Relaxed point defects in Cs4ZnSe3 (P21/m)

Each is one defect in a periodic cell, named by the atoms that it adds and removes. Nearby atoms may have rearranged, and its site needn't be the most stable one. Unless it was free, the lattice is the bulk crystal's, which may come from another functional.

One Zn vacancy (Cs32Se24Zn7), relaxed in r2SCAN:
63
Lattice="9.3016 -10.4018 -0.0154 18.6032 0 -0.0308 7.453 -10.4018 14.0923" pbc="T T T"
Se 20.852 -6.528 0.908
Se 11.551 -1.273 0.923
Se 11.553 -6.524 1.156
Se 2.252 -1.277 1.172
Cs 23.333 -9.102 1.664
Cs 13.954 -9.102 1.771
Cs 4.7 -3.885 1.803
Cs 14.002 -3.916 1.788
Cs 9.194 -9.102 1.943
Cs 9.242 -3.898 1.879
Cs 18.544 -3.903 1.864
Cs 18.607 -9.102 1.957
Zn 21.022 -11.708 3.289
Zn 21.022 -6.495 3.289
Zn 11.656 -11.665 3.531
Zn 11.656 -6.538 3.531
Se 23.176 -11.705 4.365
Se 23.176 -6.498 4.365
Se 19.004 -11.717 4.596
Se 13.817 -11.604 4.589
Se 13.817 -6.599 4.589
Se 19.004 -6.486 4.596
Se 28.232 -11.712 4.802
Se 9.629 -6.491 4.833
Cs 25.699 -9.102 5.424
Cs 25.7 -14.467 5.484
Cs 16.399 -14.137 5.499
Cs 16.502 -9.102 5.478
Cs 21.194 -14.304 5.992
Cs 30.495 -14.301 5.977
Cs 21.089 -9.102 5.966
Cs 11.721 -9.102 6.191
Cs 23.644 -11.732 8.036
Cs 5.041 -6.471 8.067
Cs 19.12 -11.734 8.498
Cs 19.12 -6.469 8.498
Cs 18.877 -16.742 8.627
Cs 9.576 -11.863 8.643
Cs 14.263 -11.27 8.574
Cs 14.263 -6.933 8.574
Se 17.008 -9.102 9.007
Se 7.23 -9.102 9.335
Se 25.724 -14.402 9.363
Se 16.422 -14.203 9.378
Se 12.27 -14.298 9.611
Se 21.572 -14.307 9.596
Se 21.681 -9.102 9.564
Se 11.654 -9.102 10.194
Zn 23.819 -9.102 10.629
Zn 14.41 -14.256 10.692
Zn 23.711 -14.349 10.677
Se 13.614 -9.102 11.6
Cs 26.003 -17.134 11.946
Cs 16.701 -11.47 11.961
Cs 30.716 -16.935 12.243
Cs 26.155 -11.727 12.237
Cs 16.853 -16.878 12.252
Cs 21.078 -16.59 12.347
Cs 21.414 -11.67 12.259
Cs 11.776 -12.015 12.363
Se 33.19 -19.503 12.997
Se 23.823 -14.409 13.052
Se 14.522 -14.196 13.067
